Relaxed structures from a DFT study of an O vacancy near the interface of amorphous HfO2 on amorphous InGaZn4O7

They can include metastable forms and reference structures, such as a clean host or a free molecule. Learned potentials proposed many of the starting structures, and made any amorphous part.

A reaction's end (Ga11HHf40In11O156Zn44, charge +1), relaxed in r2SCAN:
263
Lattice="11 0 0 0 11 0 0 0 26.5684" pbc="T T T"
O 3.007 6.715 0.606
O 10.928 7.11 0.606
In 1.469 2.613 0.816
O 6.51 8.912 0.881
Zn 10.941 10.925 0.902
O 9.639 9.5 0.958
Zn 7.311 7.128 1.123
O 1.824 10.043 1.091
O 5.16 0.053 1.343
Zn 5.872 1.893 1.441
O 1.448 4.605 1.363
O 6.135 5.585 1.379
Zn 2.626 8.402 1.567
In 7.878 10.461 1.619
Zn 3.295 0.177 1.907
O 10.814 1.659 1.969
Zn 4.383 6.099 1.954
Zn 10.106 7.934 2.204
O 7.745 1.442 2.281
O 2.582 1.901 2.442
Zn 5.377 9.257 2.58
Ga 9.235 2.384 2.745
O 5.436 3.212 2.748
O 8.869 4.158 2.681
Zn 6.897 4.416 2.733
O 8.355 7.305 2.804
O 4.089 7.886 2.798
Zn 1.412 5.23 3.147
O 3.413 5.472 3.575
O 0.073 6.55 3.641
O 6.957 9.981 3.564
Zn 0.926 1.879 3.679
In 3.674 3.262 3.735
O 3.96 10.592 3.82
O 10.225 9.209 3.921
In 8.997 5.75 4.136
Zn 5.717 0.329 4.376
O 1.644 3.594 4.359
O 9.921 1.895 4.481
O 2.141 8.404 4.513
Zn 8.161 8.753 4.502
Ga 3.53 7.041 4.646
O 7.074 4.896 4.66
Zn 10.116 10.973 4.718
Ga 0.361 7.992 4.776
O 1.281 0.353 5.047
O 4.907 2.076 5.077
Ga 2.749 10.083 5.078
Zn 6.288 3.372 5.453
O 5.037 7.43 5.625
O 8.244 7.232 5.682
Zn 1.012 4.723 5.876
O 10.023 4.99 5.853
Zn 9.528 3.094 6.08
Zn 6.488 6.17 6.102
O 8.854 10.389 6.078
O 2.383 6.129 6.217
O 5.987 10.867 6.34
Ga 1.165 1.37 6.624
O 0.075 7.942 6.578
O 7.737 2.431 6.701
Zn 5.345 8.999 6.727
Zn 4.648 1.295 6.81
O 3.311 9.575 6.8
Ga 7.663 0.517 6.924
O 0.45 3.025 6.882
O 5.323 4.534 6.872
In 9.438 6.589 7.335
O 2.817 1.168 7.416
Zn 10.174 9.585 7.365
Zn 3.68 5.302 7.49
Zn 1.944 7.654 7.566
O 0.057 0.332 7.674
O 7.615 5.529 7.966
O 6.331 8.341 8.315
In 6.574 3.659 8.402
Ga 2.671 10.478 8.438
O 5.223 2.029 8.514
O 7.684 0.272 8.734
Zn 0.63 3.887 8.694
O 10.694 5.585 8.712
O 9.393 8.402 8.742
O 3.464 6.909 8.823
O 1.449 9.121 8.791
O 2.595 4.161 8.875
Zn 3.297 2.369 9.223
Ga 0.237 0.927 9.427
Zn 4.636 8.355 9.432
Zn 5.745 0.559 9.641
In 6.744 6.455 9.613
O 4.198 10.253 9.566
O 2.037 0.771 9.831
O 10.687 2.603 9.806
In 7.703 9.349 9.796
O 5.343 4.896 10.02
In 10.958 8.951 10.306
Zn 8.281 1.348 10.433
O 7.374 3.116 10.392
In 3.289 5.518 10.448
O 10.101 10.884 10.374
Ga 10.305 5.912 10.459
O 6.066 8.007 10.835
O 8.451 6.111 10.867
O 4.082 2.086 11.037
O 0.572 7.112 11.035
O 6.913 10.987 11.097
Zn 5.582 3.353 11.354
O 8.957 8.869 11.492
In 3.337 10.974 11.525
Zn 8.44 4.25 11.62
O 10.441 4.543 11.709
Zn 10.793 2.614 11.774
O 1.59 9.786 11.908
O 2.312 4.583 12.079
O 3.731 6.904 12.064
Zn 2.076 7.948 12.166
O 9.104 1.586 12.3
Zn 9.441 10.616 12.262
Zn 2.76 2.65 12.407
Zn 8.333 7.38 12.533
Ga 5.188 7.946 12.568
O 4.736 9.737 12.573
O 1.037 1.799 12.977
Zn 6.407 10.77 12.956
Zn 0.589 5.422 13.066
O 5.158 3.995 13.163
O 6.58 7.026 13.397
O 3.742 0.926 13.465
O 8.197 4.08 13.545
Zn 3.495 5.085 13.628
Zn 1.066 10.846 13.696
O 6.567 1.6 13.803
O 9.586 6.636 13.845
O 1.421 7.091 13.765
Ga 8.3 2.249 13.883
Zn 6.497 5.083 13.942
O 10.236 9.947 13.896
Zn 10.77 8.09 14.336
O 7.199 9.589 14.305
O 2.97 3.186 14.398
O 10.959 4.233 14.619
Zn 4.106 10.251 14.599
Hf 4.83 2.217 14.688
O 4.559 8.196 14.71
O 2.213 9.703 14.866
Hf 1.158 2.66 15.003
O 9.354 1.503 15.2
Hf 9.285 5.215 15.285
O 3.138 5.732 15.45
Hf 2.622 7.691 15.397
Hf 8.793 10.287 15.413
Hf 6.553 7.833 15.526
O 1.011 0.822 15.626
O 7.272 5.865 15.582
O 4.802 0.674 16.038
O 5.126 3.749 16.055
O 0.688 7.915 16.148
O 8.515 8.302 16.105
O 8.21 3.719 16.217
O 7.587 0.431 16.588
O 10.289 9.951 16.69
O 1.883 3.259 16.823
Hf 1.349 10.221 16.865
O 5.425 6.563 17.018
O 5.924 9.089 17.034
Hf 3.412 4.609 17.138
O 9.803 5.964 17.058
Hf 8.778 2.05 17.244
O 2.954 8.745 17.16
Hf 6.63 4.699 17.356
Hf 10.168 7.941 17.489
Hf 5.88 0.056 17.684
O 1.99 0.617 18.118
O 10.306 3.456 18.057
Hf 4.51 7.922 18.182
O 10.197 0.991 18.337
O 3.001 6.217 18.337
O 7.311 2.879 18.362
Hf 0.967 2.232 18.538
O 4.931 4.271 18.506
O 7.726 5.834 18.74
O 0.464 9.254 18.679
O 8.803 8.633 18.902
O 4.742 9.882 18.997
O 7.518 0.291 19.061
Hf 9.635 5.066 19.142
O 5.141 1.494 19.247
O 2.365 3.78 19.212
O 0.207 6.621 19.16
Hf 9.372 10.578 19.603
O 5.608 7.346 19.843
Hf 1.84 5.66 20.047
Hf 4.228 3.232 20.097
Hf 7.683 7.557 20.188
Hf 7.26 2.011 20.36
O 8.711 3.612 20.426
Hf 1.158 8.892 20.466
O 0.736 1.931 20.55
Hf 4.445 10.992 20.611
O 0.001 4.603 20.726
O 2.719 7.533 20.679
O 2.486 10.354 20.784
O 9.023 1.121 20.895
O 9.015 6.336 20.91
O 5.941 3.485 21.111
O 10.894 10.368 21.089
O 8.392 9.472 21.247
O 3.441 1.699 21.268
O 3.543 4.934 21.256
O 6.227 0.535 21.515
Hf 10.128 2.715 21.535
Hf 4.715 7.355 21.701
O 4.89 9.391 21.827
O 10.984 7.937 22.009
Hf 1.712 0.79 22.058
O 6.813 7.817 22.098
O 1.389 5.844 22.343
Hf 10.205 5.857 22.454
Hf 6.833 9.891 22.527
O 7.781 2.532 22.729
O 1.702 2.963 22.929
O 5.622 5.921 22.868
O 10.873 1.124 23.05
Hf 6.514 4.101 22.992
Hf 10.042 9.931 22.966
Hf 2.832 4.523 23.129
O 10.289 3.912 23.206
O 1.413 9.728 23.152
O 8.253 5.499 23.443
O 3.544 7.606 23.373
Hf 1.506 7.664 23.43
O 8.316 10.934 23.521
O 4.583 3.51 23.648
O 8.905 8.32 23.798
O 2.707 0.708 23.957
Hf 7.146 7.117 24.15
O 10.887 6.656 24.437
O 6.279 9.005 24.414
O 5.609 0.785 24.583
Hf 7.736 1.53 24.613
Hf 0.381 2.522 24.57
O 2.54 5.749 24.761
Zn 9.062 4.247 24.945
Hf 4.019 2.052 24.966
O 7.096 3.646 25.004
O 10.718 9.836 24.951
O 9.452 2.2 25.208
Hf 1.95 10.328 25.298
O 5.584 6.401 25.43
Hf 3.843 7.351 25.389
O 1.744 8.191 25.363
O 2.272 3.084 25.467
Hf 9.912 8.123 25.656
O 10.906 4.231 25.762
O 3.878 9.346 25.809
O 0.802 0.987 26.035
O 8.216 7.059 25.952
Hf 5.722 10.24 25.97
O 7.474 0.302 26.276
H 3.309 0.671 26.283
Zn 5.862 4.554 26.276
Hf 1.106 5.765 26.297
O 4.962 2.837 26.543

A reaction's end (Ga11HHf40In11O156Zn44, charge +1), relaxed in r2SCAN:
263
Lattice="11 0 0 0 11 0 0 0 26.5684" pbc="T T T"
O 10.841 7.131 0.559
O 3.035 6.88 0.703
O 4.732 0.351 0.839
O 9.585 9.487 0.837
O 6.332 9.031 0.943
In 1.108 2.93 1.103
Zn 7.209 7.204 1.131
Zn 0.032 10.782 1.124
O 1.841 9.97 1.225
Zn 5.653 2.007 1.3
O 6.108 5.616 1.333
O 1.472 4.875 1.46
In 7.87 10.495 1.584
O 10.648 1.625 1.922
Zn 3.189 0.24 1.997
Zn 4.345 5.998 2.002
Zn 2.651 8.425 1.952
O 7.551 1.477 2.214
Zn 10.038 7.941 2.183
O 2.398 1.94 2.512
O 5.243 3.319 2.598
O 8.792 4.16 2.637
Zn 6.805 4.408 2.712
Ga 9.066 2.368 2.751
O 8.275 7.357 2.775
Zn 5.48 9.087 2.815
O 4.196 7.772 2.949
Zn 1.389 5.353 3.299
O 3.384 5.447 3.645
O 10.98 6.627 3.615
O 6.982 10.041 3.557
Zn 0.811 1.912 3.774
In 3.586 3.258 3.782
O 10.203 9.268 3.841
O 4.006 10.571 3.751
In 8.934 5.771 4.108
Zn 5.747 0.406 4.352
O 1.53 3.652 4.375
O 2.13 8.422 4.372
O 9.831 1.914 4.456
O 7.009 4.931 4.617
Zn 8.184 8.816 4.55
Ga 3.542 7.003 4.73
Ga 0.335 8.063 4.737
Zn 10.092 10.997 4.706
O 1.259 0.35 5.05
O 4.917 2.109 5.032
Ga 2.75 10.093 5.033
Zn 6.286 3.41 5.481
O 8.241 7.252 5.662
O 5.041 7.434 5.695
O 9.992 5.016 5.833
Zn 0.975 4.749 5.931
Zn 9.508 3.124 6.091
Zn 6.496 6.184 6.132
O 8.837 10.379 6.056
O 2.375 6.168 6.223
O 5.974 10.899 6.323
O 0.088 7.992 6.542
Ga 1.159 1.377 6.636
O 7.722 2.452 6.7
Zn 5.353 9.038 6.722
Zn 4.651 1.353 6.791
O 3.276 9.554 6.756
Ga 7.66 0.539 6.896
O 0.416 3.028 6.902
O 5.313 4.534 6.886
In 9.447 6.605 7.313
Zn 10.18 9.611 7.343
O 2.824 1.169 7.396
Zn 3.672 5.308 7.498
Zn 1.961 7.695 7.549
O 0.051 0.347 7.693
O 7.62 5.546 7.938
O 6.353 8.363 8.304
In 6.586 3.661 8.402
Ga 2.683 10.488 8.414
O 5.211 2.041 8.528
O 7.71 0.291 8.711
Zn 0.62 3.886 8.709
O 10.682 5.585 8.718
O 9.406 8.415 8.719
O 3.457 6.912 8.836
O 1.474 9.129 8.807
O 2.584 4.167 8.875
Zn 3.3 2.382 9.225
Ga 0.258 0.937 9.444
Zn 4.643 8.356 9.38
O 4.225 10.262 9.53
Zn 5.792 0.534 9.567
In 6.746 6.452 9.591
O 2.063 0.781 9.823
In 7.711 9.353 9.762
O 10.732 2.608 9.883
O 5.338 4.907 10.032
In 10.933 8.931 10.255
Zn 8.3 1.388 10.393
O 7.382 3.139 10.412
In 3.283 5.504 10.441
O 10.129 10.877 10.381
Ga 10.303 5.9 10.465
O 6.067 8.013 10.814
O 8.446 6.116 10.878
O 0.567 7.118 11.043
O 6.944 0.005 11.077
O 4.036 2.141 11.076
Zn 5.579 3.365 11.341
In 3.402 0.02 11.478
O 8.94 8.865 11.485
Zn 8.441 4.264 11.64
Zn 10.834 2.633 11.845
O 10.444 4.564 11.762
O 1.665 9.829 11.913
O 2.291 4.603 12.121
O 3.74 6.883 12.113
Zn 2.107 7.969 12.075
Zn 9.382 10.632 12.209
O 9.124 1.621 12.275
Zn 2.755 2.677 12.489
Zn 8.298 7.372 12.511
Ga 5.197 7.973 12.491
O 4.734 9.755 12.565
Zn 6.402 10.785 12.916
Zn 0.625 5.501 13.053
O 1.016 1.831 13.192
O 5.18 4.021 13.162
O 6.522 7.052 13.427
O 3.764 0.97 13.481
Zn 1.073 10.843 13.546
O 8.227 4.124 13.594
Zn 3.556 5.185 13.569
O 1.399 7.242 13.724
O 6.58 1.609 13.775
Ga 8.299 2.282 13.827
O 9.556 6.692 13.858
O 10.239 10.029 13.852
Zn 6.505 5.087 14.005
Zn 10.73 8.169 14.269
O 7.174 9.609 14.295
O 3.025 3.246 14.473
Zn 4.094 10.341 14.627
Hf 4.872 2.261 14.678
O 0.037 4.365 14.698
O 4.502 8.358 14.792
O 2.111 10.007 15.016
Hf 1.201 2.813 15.125
O 9.31 1.511 15.151
Hf 9.316 5.296 15.32
O 3.153 5.901 15.37
Hf 2.563 7.834 15.354
Hf 8.771 10.36 15.35
Hf 6.535 7.874 15.488
O 7.307 5.92 15.628
O 5.26 3.834 15.986
O 4.844 0.744 16.063
O 0.64 7.962 16.105
O 8.502 8.356 16.08
O 0.795 1.294 16.295
O 8.306 3.776 16.265
O 7.629 0.443 16.625
O 10.267 10.049 16.622
O 2.034 3.5 16.913
Hf 3.577 4.804 17.038
O 5.347 6.503 16.993
O 5.937 9.078 17.026
Hf 1.314 10.36 16.975
O 9.843 6.027 17.134
Hf 8.891 2.058 17.198
O 2.881 8.759 17.202
Hf 6.69 4.648 17.365
Hf 10.103 8.042 17.396
Hf 5.914 0.055 17.686
O 10.374 3.482 18.058
Hf 4.49 7.929 18.138
O 2.152 0.585 18.297
O 7.349 2.777 18.315
O 10.189 1.006 18.433
Hf 1.069 2.23 18.432
O 3.039 6.202 18.396
O 4.961 4.198 18.488
O 0.341 9.347 18.641
O 7.734 5.788 18.762
O 8.787 8.589 18.909
O 4.77 9.847 18.972
O 7.508 0.177 19.099
Hf 9.671 5.056 19.159
O 5.16 1.454 19.263
O 2.349 3.668 19.415
O 0.347 6.749 19.353
Hf 9.394 10.54 19.583
O 5.605 7.323 19.788
Hf 4.258 3.183 20.086
Hf 1.901 5.566 20.12
Hf 7.676 7.493 20.165
Hf 7.277 1.922 20.32
O 8.739 3.534 20.379
Hf 1.071 8.667 20.355
O 0.748 1.869 20.567
Hf 4.405 10.915 20.578
O 10.998 4.576 20.735
O 2.455 10.186 20.654
O 2.705 7.492 20.755
O 9.027 1.012 20.935
O 9.01 6.275 20.912
O 6.001 3.398 21.096
O 10.924 10.239 21.101
O 3.72 5.049 21.168
O 3.404 1.592 21.293
O 8.39 9.402 21.28
O 6.197 0.466 21.499
Hf 10.133 2.618 21.526
Hf 4.71 7.283 21.621
O 4.808 9.323 21.842
Hf 1.695 0.583 21.906
O 10.945 7.83 22.006
O 6.767 7.766 22.055
O 1.474 5.71 22.376
Hf 10.228 5.749 22.444
Hf 6.755 9.839 22.528
O 7.923 2.47 22.714
O 5.631 5.824 22.832
Hf 6.691 4.042 22.939
Hf 9.88 9.793 22.852
O 0.004 1.141 23.011
O 1.654 9.546 23.066
O 10.464 3.809 23.215
Hf 3.295 4.857 23.199
Hf 1.485 7.535 23.345
O 8.315 5.437 23.421
O 3.527 7.197 23.368
O 2.244 3.217 23.55
O 8.277 10.866 23.518
O 4.811 3.5 23.596
O 8.829 8.222 23.744
O 2.575 0.674 24.009
Hf 7.096 7.066 24.103
O 10.876 6.549 24.418
O 6.216 8.948 24.381
O 5.529 0.827 24.522
Hf 7.808 1.512 24.633
Hf 0.567 2.448 24.552
O 10.755 9.605 24.717
Hf 3.941 2.148 24.79
O 7.244 3.612 25.001
Zn 9.218 4.141 24.969
O 2.764 5.535 25.053
Hf 1.849 10.069 25.058
O 9.576 2.117 25.172
O 1.76 7.961 25.307
O 5.571 6.378 25.377
Hf 3.856 7.357 25.475
Hf 9.811 8.068 25.638
O 3.784 9.417 25.574
O 0.102 4.131 25.851
O 8.104 7.077 25.941
Hf 5.638 10.304 25.921
O 0.738 0.589 25.966
O 2.216 2.414 26.004
O 7.439 0.272 26.215
H 1.561 1.164 26.201
Zn 5.923 4.583 26.224
O 4.904 2.975 26.318
Hf 1.163 5.883 26.316
